Relaxed crystal structures

Sc6GeS4 (Cmcm), relaxed in r2SCAN:
{"group": "Cmcm", "cell": {"a": 3.714, "b": 12.057, "c": 18.427}, "sites": [["Sc", "4a", 0, 0, 0], ["Sc", "4c", 0, 0.1688, 0.25], ["Sc", "8f", 0, 0.273, 0.5862], ["Sc", "8f", 0, 0.4529, 0.1656], ["Ge", "4c", 0, 0.8327, 0.25], ["S", "8f", 0, 0.0899, 0.125], ["S", "8f", 0, 0.3618, 0.0417]]}

Sc7GeS5 (Cmcm), relaxed in r2SCAN:
{"group": "Cmcm", "cell": {"a": 3.707, "b": 12.062, "c": 21.574}, "sites": [["Sc", "4c", 0, 0.4677, 0.25], ["Sc", "8f", 0, 0.094, 0.6148], ["Sc", "8f", 0, 0.1837, 0.1783], ["Sc", "8f", 0, 0.3606, 0.537], ["Ge", "4c", 0, 0.8047, 0.25], ["S", "4a", 0, 0, 0], ["S", "8f", 0, 0.2749, 0.0726], ["S", "8f", 0, 0.4526, 0.6429]]}

Sc7Ge2Te2 (Imm2), relaxed in r2SCAN:
{"group": "Imm2", "cell": {"a": 4.012, "b": 13.896, "c": 8.849}, "sites": [["Sc", "2a", 0, 0, 0], ["Sc", "4d", 0, 0.1296, 0.4032], ["Sc", "4d", 0, 0.317, 0.6142], ["Sc", "4d", 0, 0.3481, 0.2427], ["Ge", "4d", 0, 0.2348, 0.9226], ["Te", "2a", 0, 0, 0.661], ["Te", "2b", 0, 0.5, 0.7607]]}

Sc7Ge2Te2 (Imm2), no spin, relaxed in r2SCAN:
{"group": "Imm2", "cell": {"a": 4.002, "b": 13.864, "c": 8.881}, "sites": [["Sc", "2a", 0, 0, 0], ["Sc", "4d", 0, 0.1299, 0.4026], ["Sc", "4d", 0, 0.3156, 0.6165], ["Sc", "4d", 0, 0.3494, 0.2455], ["Ge", "4d", 0, 0.2341, 0.9242], ["Te", "2a", 0, 0, 0.6602], ["Te", "2b", 0, 0.5, 0.7595]]}

Sc3S2 (R-3m), relaxed in r2SCAN:
{"group": "R-3m", "cell": {"a": 3.587, "c": 26.326}, "sites": [["Sc", "3a", 0, 0, 0], ["Sc", "6c", 0, 0, 0.2157], ["S", "6c", 0, 0, 0.392]]}

Sc3S2 (R-3m), relaxed in r2SCAN:
{"group": "R-3m", "cell": {"a": 3.526, "c": 27.488}, "sites": [["Sc", "3a", 0, 0, 0], ["Sc", "6c", 0, 0, 0.1201], ["S", "6c", 0, 0, 0.3923]]}

ScS (P63/mmc), relaxed in r2SCAN:
{"group": "P6_3/mmc", "cell": {"a": 3.623, "c": 6.347}, "sites": [["Sc", "2a", 0, 0, 0], ["S", "2c", "1/3", "2/3", 0.25]]}
